Relaxed structures: amorphous As5Te88Se7

A learned potential made each cell by melting and quenching, and DFT then relaxed it at 0 K.

A cell of the glass, with its volume free (As4Se7Te86), relaxed in r2SCAN+rVV10:
97
Lattice="15.0567 0 0 0 15.0567 0 0 0 15.0567" pbc="T T T"
Te 1.391 7.86 0.271
Te 13.605 11.753 0.283
Te 12.812 4.008 0.606
Te 4.953 6.723 0.759
Te 2.612 0.933 0.9
Te 3.082 11.727 1.134
Se 11.113 12.961 1.072
Te 9.42 6.956 1.231
Te 8.688 0.897 1.299
Te 8.755 4.226 1.293
Te 6.433 9.947 1.47
Te 1.955 5.222 1.693
Te 12.775 8.931 1.994
Te 14.97 3.119 2.156
Te 13.32 0.37 2.317
Te 6.136 0.455 2.337
Te 4.68 2.818 2.42
Te 8.887 9.716 2.926
Te 11.54 6.737 3.179
Te 2.888 9.704 3.17
Te 2.328 14.48 3.41
Te 14.555 12.928 3.521
As 9.845 0.831 3.7
Te 5.303 11.337 3.815
Te 8.273 12.342 3.823
Te 5.942 6.758 3.859
Te 10.556 3.347 3.95
Te 6.784 4.138 3.989
Te 11.925 11.85 4.04
Te 2.423 5.914 4.463
Te 1.533 1.679 4.725
Te 0.697 10.327 4.728
Se 7.657 0.883 4.825
Te 14.987 6.672 5.184
Te 13.798 4.134 5.734
Te 11.717 6.992 6.434
Te 7 7.687 6.374
Te 8.181 12.334 6.613
Te 10.335 9.452 6.749
Te 5.113 14.826 6.706
Te 10.941 3.025 6.849
Te 12.61 11.173 6.762
Te 8.481 5.351 6.95
Te 10.516 13.9 7.065
Te 6.229 3.672 7.21
Te 8.796 1.092 7.286
Te 3.963 9.012 7.289
Te 3.683 12.541 7.371
Te 13.301 0.613 7.526
Te 3.135 1.553 7.509
Te 3.652 6.178 7.553
Te 0.037 13.522 7.853
Te 0.104 3.502 8.148
Te 1.46 9.772 8.101
Te 1.039 6.166 8.487
Te 12.761 6.63 9.073
As 5.207 11.569 9.354
As 10.217 9.362 9.612
Se 6.984 13.205 9.551
Se 7.732 9.52 9.678
Te 13.335 9.252 9.778
Te 5.643 3.798 10.051
Te 9.627 6.033 10.051
Se 10.446 11.683 10.092
Te 11.262 2.83 10.171
Te 3.776 0.872 10.296
Te 14.138 12.564 10.298
Te 12.576 0.321 10.566
Te 6.824 6.224 10.611
Te 8.665 2.146 10.79
Te 1.387 8.981 10.888
As 8.128 11.534 10.948
Te 1.812 4.656 11.081
Te 1.219 1.126 11.26
Se 3.933 12.114 11.324
Te 3.992 8.16 11.387
Te 14.489 5.773 12.019
Te 1.005 13.6 12.225
Te 9.326 14.595 12.188
Te 10.763 6.304 12.603
Te 5.291 10.328 12.618
Te 12.544 11.287 12.885
Te 13.457 3.357 13.091
Te 9.934 8.917 13.124
Se 6.893 14.785 13.257
Te 12.07 0.212 13.518
Te 8.494 3.81 13.458
Te 4.603 5.114 13.587
Te 6.035 2.522 13.68
Te 2.214 3.717 13.924
Te 9.73 12.073 14.112
Te 7.35 8.018 14.169
Te 3.823 14.231 14.191
Te 1.22 10.764 14.292
Te 13.795 7.645 14.799
Te 14.533 14.918 14.9
Te 7.004 12.607 14.969

A cell of the glass, with its volume free (As6Se7Te89), relaxed in r2SCAN+rVV10:
102
Lattice="15.3296 0 0 0 15.3296 0 0 0 15.3296" pbc="T T T"
Te 9.427 8.602 0.234
Te 11.302 3.107 0.311
Se 5.979 11.575 0.448
Te 6.692 0.572 0.472
Te 8.673 4.224 0.623
Te 12.994 5.797 0.74
Te 5.972 6.94 0.855
Te 15.148 7.672 1.025
Te 13.628 14.419 1.052
Te 2.483 3.568 1.332
Te 3.873 14.561 1.338
Se 11.052 14.945 1.358
Te 8.041 12.369 1.705
Te 1.316 13.332 1.674
Te 12.508 9.66 1.86
Te 2.992 9.678 2.243
Te 7.856 2.208 2.368
Te 14.906 3.707 2.465
As 5.635 9.966 2.51
Se 8.743 10.211 2.735
Te 3.518 1.447 2.948
Te 12.002 3.596 3.231
Te 5.381 5.8 3.287
Te 14.401 11.028 3.382
Te 8.791 6.4 3.735
Te 5.507 12.157 4.087
Te 12.828 13.199 4.114
Te 0.524 1.566 4.231
Te 2.079 6.509 4.387
Te 11.463 7.051 4.441
Te 1.41 13.714 4.494
Te 11.549 1.221 4.558
Te 5.486 8.145 4.94
Te 2.915 11.448 5.11
As 8.049 8.491 5.328
Te 7.412 14.868 5.426
Te 15.025 7.485 5.554
Te 6.02 3.534 5.938
Te 11.567 9.483 5.893
Te 2.412 4.254 6.019
Te 8.749 3.842 6.057
Te 14.29 4.718 6.175
Te 13.842 1.513 6.26
Te 6.41 10.799 6.653
Te 12.982 12.406 6.845
Te 8.764 12.932 6.848
Te 0.607 10.08 6.916
Te 11.741 5.191 7.136
Te 5.524 0.595 7.335
Se 8.174 7.274 7.471
Te 11.207 14.538 7.51
Te 2.03 14.467 7.599
Te 4.338 5.062 7.914
Te 2.948 9.033 7.939
Te 9.414 1.916 8.104
Te 1.044 1.882 8.214
As 11.165 8.38 8.261
Te 4.878 13.606 8.782
Te 13.715 8.258 9.028
Te 7.398 9.234 8.974
Te 11.914 3.046 9.058
Te 2.024 6.809 9.321
Te 10.162 10.548 9.454
Te 14.885 4.131 9.615
Te 0.671 13.198 9.612
Te 3.907 2.346 9.842
Te 7.491 13.47 9.922
Te 6.691 2.336 10.145
Te 12.851 11.498 10.134
Se 8.12 5.581 10.393
Te 10.393 15.263 10.437
Te 3.476 10.57 10.929
Te 13.146 6.45 11.04
As 0.812 0.057 11.164
Te 4.281 7.717 11.326
As 8.87 7.457 11.644
Te 3.474 0.147 11.675
Te 1.137 3.533 11.827
Te 0.197 9.541 11.996
Te 11.643 13.085 11.953
As 7.094 4.146 12.066
Se 4.924 5.067 12.41
Te 7.14 10.838 12.53
Te 6.913 13.977 12.617
Te 11.214 2.981 12.71
Te 13.373 0.714 12.831
Te 9.013 0.994 12.825
Te 6.643 8.096 13.022
Te 13.097 8.62 13.069
Se 0.087 14.276 13.15
Te 3.256 11.865 13.374
Te 14.497 4.514 13.73
Te 10.19 6.449 13.719
Te 9.783 10.717 13.773
Te 2.809 1.807 14.127
Te 5.392 2.732 14.346
Te 1.141 10.342 14.474
Te 1.447 6.082 14.658
Te 9.745 14.165 14.695
Te 12.812 11.114 14.856
Te 14.336 1.856 15.235
Te 3.603 8.272 15.193

A cell of the glass, with its volume free (As4Se7Te86), relaxed in r2SCAN+rVV10:
97
Lattice="15.1084 0 0 0 15.1084 0 0 0 15.1084" pbc="T T T"
Te 8.571 12.804 0.541
Te 6.999 5.095 0.623
Te 13.265 6.282 0.68
Te 1.937 7.759 0.698
Te 11.945 0.33 0.848
Te 5.408 1.899 0.838
Te 9.331 6.535 0.983
Te 3.159 5.192 1.141
Te 8.054 1.278 1.616
Te 5.24 8.596 1.734
Te 8.072 8.975 1.655
Te 1.608 10.886 1.745
Te 11.362 9.121 1.907
Te 6.097 12.834 1.884
Te 13.634 2.306 2.317
Te 0.126 13.218 2.423
Se 13.138 11.611 2.485
Te 14.888 7.148 2.76
Te 1.946 1.566 3.237
Te 4.909 5.595 3.27
Te 11.343 13.296 3.321
Te 8.339 3.423 3.359
Te 0.891 4.272 3.415
Te 4.672 1.513 3.578
Te 7.887 11.462 4.067
Te 3.854 13.297 4.233
Te 10.365 5.903 4.336
Te 1.287 9.85 4.423
Te 12.089 1.955 4.552
Te 11.507 8.713 4.719
Te 8.103 14.281 4.797
Te 3.103 6.678 5.269
Te 3.806 10.787 5.268
Te 7.72 6.923 5.355
Te 12.843 14.501 5.41
Se 8.689 2.145 5.576
Te 1.595 14.479 5.787
Te 9.831 10.513 6.02
Te 0.111 4.144 6.228
Te 14.215 6.765 6.591
Te 11.3 4.671 6.718
Te 13.852 11.529 6.753
Te 7.071 4.095 6.895
Te 5.507 8.144 6.866
Te 4.178 0.758 7.081
Te 1.243 8.347 7.229
Te 2.859 4.74 7.254
Te 8.64 13.564 7.45
Te 1.397 12.425 7.673
Te 10.604 0.32 8.126
Te 4.494 13.063 8.413
Te 14.896 0.534 8.458
Te 6.517 1.73 8.453
Te 7.137 9.793 8.552
Te 5.316 5.784 8.691
Te 10.638 6.377 8.764
Te 12.806 12.373 9.171
Te 13.059 2.445 9.361
Te 2.438 1.745 9.455
Te 10.673 10.625 9.562
Te 14.93 4.663 9.894
Te 4.811 10.473 9.883
Se 13.481 8.11 10.19
Te 8.643 5.225 10.306
Te 4.995 3.271 10.4
Te 9.48 1.041 10.613
Se 1.187 10.447 10.567
Te 1.745 6.834 10.75
Te 4.637 14.462 10.865
As 10.439 3.457 11.15
Te 1.096 12.948 11.061
As 14.011 10.138 11.321
Te 9.618 12.461 11.478
Te 1.143 2.79 11.936
As 10.747 7.755 11.922
Te 6.234 12.421 11.939
As 14.213 6.476 12.01
Te 13.206 15.004 12.011
Te 3.219 5.169 12.441
Se 5.094 7.11 12.624
Se 8.386 7.666 12.641
Se 11.804 5.84 12.836
Te 11.96 12.725 13.061
Te 6.885 3.943 13.188
Te 3.441 8.911 13.296
Te 7.885 14.347 13.447
Te 9.506 2.795 13.543
Te 12.522 2.031 13.683
Te 14.268 8.93 13.762
Te 1.768 12.613 13.788
Te 11.414 9.555 13.891
Te 8.341 9.925 13.881
Te 14.931 4.625 14.325
Te 2.16 1.76 14.566
Te 3.79 14.643 14.56
Te 14.549 14.034 14.841
Te 4.921 10.721 15.061

A cell of the glass, with its volume free (As6Se7Te89), relaxed in r2SCAN+rVV10:
102
Lattice="15.3884 0 0 0 15.3884 0 0 0 15.3884" pbc="T T T"
Te 5.212 6.989 0.541
Te 0.597 10.398 0.616
Te 5.658 9.918 0.654
Se 9.333 8.003 0.773
Te 8.009 3.917 0.879
Te 3.334 13.01 0.872
Te 11.638 4.825 0.977
Te 0.332 13.319 1.044
Te 6.202 1.774 1.132
Te 6.258 13.021 1.145
As 3.432 0.23 1.455
Te 9.771 11.58 1.741
Se 12.847 0.941 1.821
Te 3.934 3.774 1.849
Te 0.883 0.821 1.875
Te 10.255 2.6 2.023
Te 3.02 8.037 2.136
Te 14.745 5.435 2.375
Te 12.421 8.705 2.843
Te 12.475 11.918 2.761
Te 6.819 5.722 2.911
As 9.722 9.033 2.924
Te 2.062 5.588 3.26
Te 6.613 9.363 3.361
Te 0.416 9.106 3.493
Te 12.123 14.619 3.698
Te 15.373 13.065 3.923
Te 8.795 15.019 3.88
Te 3.378 0.054 4.035
Te 9.632 6.109 4.062
Te 6.026 11.899 4.208
Te 13.532 3.049 4.371
Te 2.01 11.246 4.435
Te 6.092 0.637 4.641
Te 8.798 12.543 5.254
Te 1.876 2.91 5.595
Te 12.163 8.961 5.628
Te 11.853 6.227 5.922
Te 7.403 6.571 6.032
Te 11.579 2.05 6.077
Te 0.268 7.994 6.244
Te 15.059 4.401 6.265
Te 11.615 12.758 6.28
Te 7.979 3.77 6.719
Te 3.071 7.625 6.773
Te 3.434 13.051 6.808
Se 5.494 3.386 7.141
Te 5.769 14.664 7.195
Te 8.659 0.638 7.277
Te 8.465 9.87 7.334
Te 1.02 14.411 7.278
Te 5.792 10.606 7.398
Se 13.283 0.824 7.596
Te 14.969 10.345 7.734
Te 1.999 1.513 8.058
Se 5.648 6.972 8.139
As 11.764 14.462 8.299
Te 10.072 6.784 8.734
As 5.381 4.749 9.126
Te 12.117 8.747 9.148
Te 9.647 11.679 9.175
Te 1.835 10.447 9.328
Te 2.803 4.42 9.441
Te 2.293 7.573 9.436
Te 13.994 6.679 9.46
Se 13.49 13.335 9.609
Te 11.934 4.761 9.893
Te 8.394 0.812 10.059
Te 8.699 3.631 10.143
Te 5.379 10.775 10.231
Te 5.679 13.72 10.287
Te 5.35 1.286 10.593
Te 8.161 6.902 10.911
As 14.21 1.047 11.121
Te 14.448 3.652 11.193
Te 2.605 1.03 11.296
Te 8.428 10.612 11.445
Te 11.687 13.3 11.482
Te 11.592 0.742 11.597
Te 2.977 13.715 11.81
Te 15.24 10.28 12.158
Te 0.973 7.744 12.452
Te 10.752 9.651 12.918
Te 8.877 3.473 13.02
Te 2.928 4.625 12.954
Te 5.71 4.267 13.071
Te 9.627 6.205 13.108
Te 0.343 13.555 13.147
Te 3.806 7.928 13.175
Te 4.355 10.638 13.313
Te 5.881 1.403 13.468
Te 15.168 0.858 13.596
Te 9.106 13.384 13.65
Te 6.305 13.614 13.656
Te 12.931 3.792 14.001
Te 13.189 6.604 14.106
Te 13.628 10.31 14.522
Te 12.058 0.448 14.673
As 9.094 10.097 14.957
Se 9.504 0.161 15.126
Te 2.197 3.099 15.221
Te 0.266 6.719 15.346

A cell of the glass, with its volume free (As4Se7Te86), relaxed in r2SCAN+rVV10:
97
Lattice="15.0843 0 0 0 15.0843 0 0 0 15.0843" pbc="T T T"
Te 0.295 11.586 0.023
Te 7.898 5.07 0.073
Te 2.901 5.003 0.24
As 6.869 14.651 0.396
Te 14.313 6.769 0.565
Se 14.323 0.132 0.661
Te 3.053 9.444 0.731
Te 10.542 4.396 0.778
Te 1.335 2.878 1.129
Te 7.016 8.965 1.08
Te 1.369 13.817 1.398
Te 6.461 3.405 1.761
Se 10.293 7.77 1.825
Te 8.552 11.798 1.76
Te 4.156 12.267 1.854
Te 8.634 0.853 2.117
Te 13.802 4.418 2.185
Te 4.756 7.757 2.295
Te 0.751 9.245 2.336
Te 10.485 13.718 2.623
Te 4.581 15.068 2.672
Te 13.113 1.156 3.049
Te 12.512 10.898 3.167
Te 1.857 6.693 3.554
As 11.748 8.268 3.571
Te 3.002 3.931 4.041
Te 6.756 5.105 3.975
Te 11.612 4.908 4.253
Te 6.835 14.878 4.265
Te 7.873 8.687 4.42
Te 0.278 0.58 4.629
Te 3.826 11.223 4.596
Te 7.404 11.423 4.598
Te 11.066 1.824 5
Te 1.17 11.775 5.018
Se 10.209 8.422 5.463
Te 10.122 14.162 5.494
Te 0.801 3.121 5.695
Te 5.269 3.509 5.795
Te 12.636 11.464 5.843
Te 2.539 7.702 6.027
Te 14.706 9.436 6.176
Te 12.999 5.929 6.427
Te 3.321 14.58 6.453
Te 7.997 2.384 6.75
Te 9.098 4.904 6.769
Te 5.995 7.844 6.977
Te 13.025 3.175 7.38
Te 5.876 11.325 7.421
Te 1.131 5.786 7.756
Te 1.63 12.645 7.776
Te 3.256 2.074 7.855
Te 13.949 0.219 8.118
Te 5.84 14.215 8.192
Te 9.92 0.462 8.304
Te 8.653 8.339 8.484
Te 0.184 9.848 8.765
Se 10.158 5.408 9.014
Te 8.146 11.169 9.125
Te 3.32 4.881 9.248
Te 4.395 7.65 9.26
Te 11.373 8.857 9.584
Te 14.315 4.147 9.678
Te 11.952 14.073 9.807
Te 5.149 1.53 9.915
Te 8.101 14.301 10.043
Te 0.409 1.379 10.139
Te 6.579 4.083 10.163
Te 4.692 10.559 10.304
Te 10.946 3.161 10.608
Te 2.026 13.927 10.628
Te 7.174 7.219 10.836
Se 14.992 12.51 10.992
Te 10.701 10.95 11.149
Te 14.272 7.192 11.487
Te 8.495 3.244 11.947
Te 2.453 10.005 11.935
Te 11.724 0.709 12.1
Se 1.534 3.697 12.148
Te 2.265 7.284 12.081
Te 9.486 6.893 12.455
Te 6.566 12.613 12.537
Te 13.827 9.656 12.815
As 3.687 3.641 13.175
Te 5.197 6.675 13.213
Te 14.105 13.324 13.239
Te 13.251 5.423 13.334
Te 9.468 9.538 13.387
As 8.416 14.328 13.529
Te 5.785 9.327 13.648
Te 0.275 1.9 13.775
Te 4.256 13.067 13.982
Te 3.541 1.112 14.055
Se 6.163 1.468 14.133
Te 10.15 12.616 14.445
Te 11.975 8.782 14.882
Te 10.787 1.755 15.021

A cell of the glass, with its volume free (As6Se7Te89), relaxed in r2SCAN+rVV10:
102
Lattice="15.3044 0 0 0 15.3044 0 0 0 15.3044" pbc="T T T"
Te 3.738 7.896 0.143
Te 12.47 10.152 0.06
Te 9.742 10.64 0.101
Te 5.944 0.549 0.269
Te 4.351 12.081 0.327
Te 0.539 10.34 0.742
Te 7.672 6.395 0.792
As 12.985 12.517 1.111
Te 10.434 13.256 1.279
Te 10.385 6.498 1.447
Te 13.402 1.128 1.548
Te 1.434 6.361 1.509
Te 3.387 0.138 1.596
Se 3.308 4.747 2.043
Te 6.982 9.292 2.162
Te 13.5 3.739 2.41
Te 6.471 2.949 2.557
Se 11.419 0.139 2.827
Te 6.716 12.074 2.891
Te 0.15 14.083 2.909
Te 1.683 11.635 3.054
Te 2.194 2.663 3.493
Te 7.472 0.596 3.621
Te 14.731 9.624 3.627
Te 3.26 8.725 3.805
Te 12.53 7.659 3.897
Te 10.249 3.717 3.951
Te 4.587 6.376 4.141
Se 4.039 14.6 4.215
Te 10.715 10.025 4.322
Te 0.17 4.21 4.487
Te 7.719 4.585 4.494
Te 8.436 8.514 4.509
Te 8.959 12.598 4.516
Te 12.906 13.505 4.906
As 1.056 7.968 5.113
Te 1.674 15.139 5.104
As 10.18 1.414 5.414
As 5.837 10.678 6.028
Te 12.614 2.279 6.109
Te 6.494 0.698 6.236
Te 2.565 5.614 6.333
Te 12.681 6.169 6.323
Te 4.429 3.268 6.448
Te 14.098 11.389 6.363
Te 1.901 11.816 6.522
Se 10.901 13.707 6.711
Te 7.849 12.052 7.058
Te 6.2 8.292 7.245
Se 4.398 11.986 7.37
Te 8.677 1.992 7.492
Te 1.294 9.169 7.455
Te 14.205 0.433 7.564
Te 8.987 5.974 7.815
As 9.766 8.521 7.998
Te 2.887 0.788 8.128
Te 12.411 8.253 8.076
Te 0.443 6.201 8.276
Se 0.29 2.385 8.436
Te 10.972 11.845 8.558
Te 5.664 4.262 8.736
Te 12.771 3.897 8.939
Te 13.699 12.276 8.998
Te 5.389 15.032 9.16
Te 1.448 14.044 9.473
Te 5.234 8.479 9.826
Te 10.211 4.7 9.924
Te 11.182 0.255 10.133
Te 3.355 3.99 10.347
Te 2.318 6.575 10.262
Te 9.315 8.462 10.615
Te 8.738 14.274 10.574
Te 6.809 10.535 10.828
Se 1.118 9.877 10.908
Te 4.378 12.059 11.042
Te 7.679 2.086 11.311
Te 13.901 4.855 11.359
Te 4.867 1.073 11.548
Te 0.484 2.55 11.523
Te 13.32 7.855 11.494
Te 11.047 10.475 11.569
Te 1.941 15.229 11.942
Te 7.529 4.831 12.156
As 2.972 10.18 12.322
Te 14.62 11.886 12.329
Te 12.165 0.916 12.587
Te 9.389 12.363 12.749
Te 11.564 3.589 13.215
Te 3.654 6.105 13.331
Te 15.271 8.088 13.406
Te 5.156 13.845 13.548
Te 7.798 7.635 13.665
Te 8.548 0.854 13.797
Te 1.678 12.009 13.942
Te 5.515 4.165 13.972
Te 11.396 7.136 14.137
Te 13.978 13.834 14.314
Te 0.28 2.812 14.377
Te 5.887 9.825 14.517
Te 2.894 1.991 14.64
Te 13.936 6.244 15.106
Te 9.538 2.954 15.18
